Relaxed point defects in TiHf2Zr2C3N2 (C2/m)

Each is one defect in a periodic cell, named by the atoms that it adds and removes. Nearby atoms may have rearranged, and its site needn't be the most stable one. Unless it was free, the lattice is the bulk crystal's, which may come from another functional.

Cu in place of one Hf atom (C24CuHf15N16Ti8Zr16), relaxed in r2SCAN:
80
Lattice="3.8773 -6.4512 -6.9049 -3.8773 -6.4512 6.9049 -2.948 0 -13.8346" pbc="T T T"
Ti 0.934 -6.449 -20.71
C -1.001 -9.666 -17.277
C -1.001 -3.233 -17.277
Cu -0.55 -6.449 -14.916
C -1.602 -8.134 -14.46
C -1.602 -4.765 -14.461
Ti -2.933 -9.668 -13.82
Ti -2.933 -3.231 -13.82
C 1.017 -6.449 -13.189
Hf -0.481 -8.036 -12.519
Hf -0.481 -4.863 -12.519
N -1.952 -9.674 -11.811
N -1.956 -6.449 -11.832
N -1.951 -3.225 -11.811
Zr -3.429 -11.313 -11.06
Zr -3.419 -8.069 -11.1
Zr 1.941 -6.449 -11.115
Zr -3.419 -4.83 -11.1
Zr -3.429 -1.586 -11.061
C 0.492 -8.05 -10.388
C -4.877 -6.449 -10.376
C 0.492 -4.849 -10.388
Zr -0.96 -9.652 -9.664
Zr -0.974 -6.449 -9.662
Zr -0.96 -3.247 -9.664
N -2.363 -11.194 -8.978
N -2.363 -1.705 -8.978
N -2.447 -8.057 -8.941
N 2.9 -6.449 -8.942
N -2.447 -4.842 -8.941
Hf -3.885 -9.716 -8.288
Hf 1.453 -8.055 -8.266
Hf -3.906 -6.449 -8.274
Hf 1.453 -4.844 -8.266
Hf -3.885 -3.183 -8.288
C -0.043 -9.666 -7.583
C -5.397 -8.063 -7.584
C -0.043 -6.449 -7.579
C -5.397 -4.836 -7.584
C -0.043 -3.233 -7.583
Ti -1.501 -11.309 -6.978
Ti -1.501 -1.59 -6.978
Ti -1.464 -8.068 -6.936
Ti -1.464 -4.831 -6.936
C -2.88 -9.687 -6.271
C -2.885 -6.449 -6.258
C -2.88 -3.211 -6.271
C 2.474 -8.059 -6.24
C 2.474 -4.839 -6.24
Hf 0.978 -9.668 -5.55
Hf -4.381 -8.069 -5.566
Hf 0.961 -6.449 -5.556
Hf -4.381 -4.83 -5.566
Hf 0.978 -3.231 -5.55
N -0.471 -11.286 -4.887
N -0.483 -8.062 -4.896
N -5.836 -6.449 -4.898
N -0.483 -4.837 -4.896
N -0.472 -1.613 -4.887
Zr -1.941 -9.682 -4.208
Zr -1.953 -6.449 -4.188
Zr -1.941 -3.216 -4.208
C -3.399 -8.064 -3.47
C 1.929 -6.449 -3.486
C -3.399 -4.835 -3.47
Zr 0.498 -11.281 -2.712
Zr 0.518 -8.041 -2.702
Zr -4.927 -6.449 -2.716
Zr 0.518 -4.857 -2.702
Zr 0.498 -1.618 -2.712
N -0.978 -9.675 -2.023
N -0.982 -6.449 -2.012
N -0.978 -3.224 -2.023
Hf -2.442 -8.067 -1.366
Hf -2.442 -4.832 -1.366
C -3.941 -6.449 -0.679
Ti -0.016 -6.449 0.018
C -1.424 -8.064 0.669
C -1.424 -4.835 0.669
Hf -2.916 -6.449 1.35

Cu in place of one Zr atom (C24CuHf16N16Ti8Zr15), relaxed in r2SCAN:
80
Lattice="3.8773 -6.4512 -6.9049 -3.8773 -6.4512 6.9049 -2.948 0 -13.8346" pbc="T T T"
C -1.008 -6.451 -17.283
Hf 0.022 -6.451 -15.213
C -1.541 -8.064 -14.489
C -1.541 -4.838 -14.489
Ti -2.954 -9.691 -13.821
Ti -2.944 -6.451 -13.834
Ti -2.954 -3.211 -13.821
C 0.989 -6.451 -13.18
Hf -0.507 -8.071 -12.478
Hf -0.507 -4.832 -12.478
N -1.968 -9.689 -11.807
N -1.965 -6.451 -11.812
N -1.968 -3.213 -11.807
Zr -3.404 -11.313 -11.077
Zr -3.433 -8.073 -11.096
Zr 1.918 -6.451 -11.113
Zr -3.433 -4.829 -11.096
Zr -3.404 -1.589 -11.077
C 0.454 -8.066 -10.373
C 0.454 -4.836 -10.373
Zr -0.997 -6.451 -9.65
Zr -1.005 -9.742 -9.647
Zr -1.005 -3.16 -9.647
N -2.527 -11.233 -8.914
N -2.462 -8.063 -8.935
N 2.875 -6.451 -8.941
N -2.462 -4.84 -8.935
N -2.527 -1.669 -8.914
Hf -3.935 -9.664 -8.267
Hf 1.421 -8.068 -8.273
Hf -3.929 -6.451 -8.27
Hf 1.421 -4.834 -8.273
Hf -3.935 -3.238 -8.267
C -0.065 -9.692 -7.583
C -5.426 -8.059 -7.588
C -0.067 -6.451 -7.583
C -5.426 -4.843 -7.588
C -0.065 -3.211 -7.583
Ti -1.488 -11.324 -6.982
Ti -1.488 -1.578 -6.982
Ti -1.496 -8.074 -6.931
Ti 3.863 -6.451 -6.893
Ti -1.496 -4.828 -6.931
C -2.9 -9.669 -6.257
C -2.901 -6.451 -6.253
C -2.9 -3.234 -6.257
C 2.451 -8.066 -6.244
C 2.451 -4.836 -6.244
Hf 0.963 -9.677 -5.556
Hf 0.971 -6.451 -5.555
Hf 0.963 -3.226 -5.556
Hf -4.407 -8.037 -5.541
Hf -4.407 -4.866 -5.541
N -5.92 -6.451 -5.036
N -0.493 -11.289 -4.88
N -0.489 -8.064 -4.898
N -0.489 -4.838 -4.898
N -0.493 -1.613 -4.88
Zr -1.962 -9.67 -4.197
Zr -1.966 -6.451 -4.201
Zr -1.962 -3.232 -4.197
C 1.933 -9.676 -3.45
C -3.382 -8.101 -3.49
C -3.382 -4.802 -3.49
C 1.933 -3.226 -3.45
Zr 0.475 -11.292 -2.725
Zr 0.484 -8.064 -2.718
Cu -4.26 -6.451 -2.653
Zr 0.484 -4.839 -2.718
Zr 0.475 -1.61 -2.725
N -0.992 -9.679 -2.022
N -0.986 -6.451 -2.016
N -0.992 -3.224 -2.022
Hf -2.459 -8.06 -1.362
Hf -2.459 -4.842 -1.362
C -3.942 -6.451 -0.629
C -1.416 -8.068 0.663
C -1.416 -4.834 0.663
Hf -2.91 -6.451 1.347
C -1.947 -6.451 3.447

Cu in place of one Ti atom (C24CuHf16N16Ti7Zr16), relaxed in r2SCAN:
80
Lattice="3.8773 -6.4512 -6.9049 -3.8773 -6.4512 6.9049 -2.948 0 -13.8346" pbc="T T T"
C -1.005 -3.23 -17.284
Hf -0.031 -6.459 -15.199
C -1.531 -8.056 -14.498
C -1.527 -4.857 -14.499
Cu -2.946 -12.392 -13.835
Ti -2.945 -9.669 -13.834
Ti -2.945 -6.448 -13.833
Ti -2.945 -3.202 -13.833
C 0.985 -6.458 -13.177
Hf -0.506 -8.068 -12.478
Hf -0.509 -4.841 -12.482
N -1.96 -9.683 -11.818
N -1.965 -6.454 -11.817
N -1.962 -3.226 -11.819
Zr -3.427 -1.607 -11.161
Zr -3.423 -11.307 -11.131
Zr -3.432 -8.07 -11.096
Zr 1.907 -6.455 -11.111
Zr -3.433 -4.84 -11.102
C 0.456 -8.071 -10.374
C -4.885 -6.457 -10.362
C 0.454 -4.839 -10.373
C -4.885 -3.23 -10.383
Zr -0.981 -9.684 -9.642
Zr -0.99 -6.455 -9.641
Zr -0.988 -3.223 -9.646
N 2.823 -6.461 -9.076
N -2.448 -11.302 -8.944
N -2.449 -8.07 -8.936
N -2.45 -4.842 -8.936
N -2.448 -1.613 -8.937
Hf -3.894 -9.702 -8.282
Hf 1.464 -8.06 -8.255
Hf -3.937 -6.465 -8.262
Hf 1.45 -4.853 -8.266
Hf -3.904 -3.22 -8.283
C -0.057 -9.685 -7.575
C -5.351 -8.144 -7.609
C -0.05 -6.455 -7.578
C -5.336 -4.769 -7.616
C -0.058 -3.227 -7.576
Ti -1.471 -11.31 -6.916
Ti -1.471 -8.079 -6.916
Ti -1.471 -4.835 -6.916
Ti -1.471 -1.607 -6.916
C -2.885 -9.685 -6.257
C -2.892 -6.455 -6.254
C -2.884 -3.227 -6.256
C 2.409 -8.144 -6.224
C 2.394 -4.769 -6.216
Hf 0.952 -9.701 -5.55
Hf -4.406 -8.06 -5.577
Hf 0.995 -6.465 -5.57
Hf -4.392 -4.853 -5.566
Hf 0.962 -3.22 -5.549
N -0.493 -11.302 -4.888
N -0.492 -8.07 -4.897
N -0.492 -4.842 -4.897
N -0.494 -1.613 -4.896
N -5.765 -6.461 -4.756
Zr -1.961 -9.684 -4.19
Zr -1.952 -6.455 -4.192
Zr -1.954 -3.223 -4.186
C -3.398 -8.071 -3.458
C 1.944 -6.457 -3.47
C -3.396 -4.839 -3.459
Zr 0.481 -11.306 -2.702
Zr 0.49 -8.07 -2.737
Zr -4.849 -6.455 -2.722
Zr 0.491 -4.84 -2.73
Zr 0.485 -1.607 -2.671
N -0.982 -9.683 -2.014
N -0.977 -6.454 -2.015
N -0.979 -3.226 -2.013
Hf -2.435 -8.067 -1.354
Hf -2.432 -4.841 -1.351
C -3.927 -6.458 -0.655
C -1.411 -8.056 0.666
C -1.415 -4.857 0.667
Hf -2.911 -6.459 1.367

Cu in place of one C atom (C23CuHf16N16Ti8Zr16), relaxed in r2SCAN:
80
Lattice="3.8773 -6.4512 -6.9049 -3.8773 -6.4512 6.9049 -2.948 0 -13.8346" pbc="T T T"
Hf -0.042 -6.451 -15.186
C -1.534 -8.062 -14.493
C -1.534 -4.84 -14.493
C 0.986 -6.451 -13.164
Hf -0.503 -8.045 -12.477
Hf -0.503 -4.857 -12.477
N -1.968 -9.672 -11.814
N -1.963 -6.451 -11.801
N -1.968 -3.23 -11.814
Zr -3.446 -11.306 -11.099
Zr -3.42 -8.079 -11.122
Zr 1.913 -6.451 -11.083
Zr -3.42 -4.824 -11.122
Zr -3.446 -1.597 -11.099
C 0.461 -8.06 -10.368
C 0.461 -4.842 -10.368
Zr -0.994 -9.678 -9.654
Zr -0.994 -3.224 -9.654
Zr -1 -6.451 -9.608
N -2.469 -8.075 -8.957
N -2.469 -4.827 -8.957
N -2.471 -11.298 -8.94
N 2.883 -6.451 -8.936
N -2.471 -1.604 -8.94
Hf -4.007 -6.451 -8.406
Hf -3.916 -9.668 -8.276
Hf 1.445 -8.052 -8.271
Hf 1.445 -4.85 -8.271
Hf -3.916 -3.234 -8.276
C -0.042 -9.7 -7.575
C -5.42 -8.066 -7.597
C -0.054 -6.451 -7.575
C -5.42 -4.836 -7.597
C -0.042 -3.202 -7.575
Ti -1.353 -8.256 -6.954
Ti -1.353 -4.647 -6.954
Ti -1.489 -11.322 -6.908
Ti 3.869 -6.451 -6.905
Ti -1.489 -1.581 -6.908
C -2.883 -9.696 -6.258
Cu -2.735 -6.451 -6.317
C -2.883 -3.207 -6.258
C 2.461 -8.064 -6.245
C 2.461 -4.838 -6.245
Hf 0.945 -6.451 -5.561
Hf 0.983 -9.679 -5.547
Hf -4.485 -8.145 -5.53
Hf -4.485 -4.758 -5.53
Hf 0.983 -3.223 -5.547
N -0.489 -11.301 -4.896
N -0.471 -8.091 -4.888
N -5.848 -6.451 -4.901
N -0.471 -4.812 -4.888
N -0.489 -1.601 -4.896
Zr -1.962 -9.67 -4.194
Zr -1.962 -3.233 -4.194
Zr -1.897 -6.451 -4.006
C -3.413 -8.06 -3.459
C -3.413 -4.842 -3.459
C 1.929 -6.451 -3.448
Zr 0.46 -11.278 -2.73
Zr 0.496 -8.075 -2.732
Zr -4.864 -6.451 -2.745
Zr 0.496 -4.827 -2.732
Zr 0.46 -1.625 -2.73
N -0.989 -9.675 -2.019
N -0.979 -6.451 -1.993
N -0.989 -3.227 -2.019
Hf -2.449 -8.079 -1.349
Hf -2.449 -4.823 -1.349
C -3.946 -6.451 -0.667
Ti -0.007 -9.687 -0.017
Ti -0.017 -6.451 -0.028
Ti -0.007 -3.215 -0.017
C -1.416 -8.054 0.659
C -1.416 -4.848 0.659
Hf -2.909 -6.451 1.353
C -1.948 -6.451 3.438
C -1.94 -9.67 3.455
C -1.94 -3.233 3.455

Cu in place of one N atom (C24CuHf16N15Ti8Zr16), relaxed in r2SCAN:
80
Lattice="3.8773 -6.4512 -6.9049 -3.8773 -6.4512 6.9049 -2.948 0 -13.8346" pbc="T T T"
Hf -0.037 -6.451 -15.194
C -1.539 -8.057 -14.491
C -1.539 -4.846 -14.491
Ti -2.946 -9.686 -13.828
Ti -2.946 -3.217 -13.828
C 0.993 -6.451 -13.163
Hf -0.513 -8.041 -12.469
Hf -0.513 -4.861 -12.469
N -1.953 -9.641 -11.811
N -1.959 -6.451 -11.809
N -1.953 -3.262 -11.811
Zr -3.426 -8.046 -11.109
Zr 1.922 -6.451 -11.087
Zr -3.426 -4.856 -11.109
Zr -3.501 -11.188 -11.048
Zr -3.501 -1.715 -11.048
C 0.465 -8.056 -10.37
C 0.465 -4.847 -10.37
Zr -0.989 -9.685 -9.658
Zr -0.989 -3.217 -9.658
Zr -0.995 -6.451 -9.638
N -2.461 -11.28 -8.915
N -2.459 -8.058 -8.939
N 2.878 -6.451 -8.939
N -2.459 -4.845 -8.939
N -2.461 -1.622 -8.915
Hf -3.917 -9.681 -8.283
Hf 1.414 -8.075 -8.262
Hf -3.936 -6.451 -8.253
Hf 1.414 -4.827 -8.262
Hf -3.917 -3.221 -8.283
C -0.063 -9.68 -7.578
C -5.408 -8.075 -7.597
C -0.064 -6.451 -7.574
C -5.408 -4.827 -7.597
C -0.063 -3.222 -7.578
Ti 3.767 -6.451 -7.078
Ti -1.482 -11.273 -6.918
Ti -1.46 -8.041 -6.925
Ti -1.46 -4.862 -6.925
Ti -1.482 -1.63 -6.918
C -2.867 -9.702 -6.263
C 2.447 -8.078 -6.256
C -2.86 -6.451 -6.266
C 2.447 -4.824 -6.256
C -2.867 -3.2 -6.263
Hf 0.958 -9.681 -5.565
Hf -4.274 -8.194 -5.6
Hf -4.274 -4.709 -5.6
Hf 0.958 -3.222 -5.565
Hf 0.985 -6.451 -5.546
Cu -5.86 -6.451 -4.994
N -0.486 -11.298 -4.896
N -0.483 -8.066 -4.895
N -0.483 -4.836 -4.895
N -0.486 -1.605 -4.896
Zr -1.939 -9.686 -4.17
Zr -1.966 -6.451 -4.192
Zr -1.939 -3.217 -4.17
C -3.394 -8.076 -3.455
C -3.394 -4.827 -3.455
C 1.923 -9.692 -3.449
C 1.922 -6.451 -3.437
C 1.923 -3.21 -3.449
Zr 0.487 -11.279 -2.73
Zr 0.474 -8.052 -2.719
Zr 0.474 -4.85 -2.719
Zr 0.487 -1.624 -2.73
Zr -4.84 -6.451 -2.646
N -0.992 -9.677 -2.021
N -0.987 -6.451 -2.009
N -0.992 -3.225 -2.021
Hf -2.43 -8.072 -1.365
Hf -2.43 -4.83 -1.365
C -3.92 -6.451 -0.656
Ti -0.001 -6.451 -0.007
C -1.416 -8.057 0.663
C -1.416 -4.845 0.663
Hf -2.911 -6.451 1.347
C -1.944 -6.451 3.455
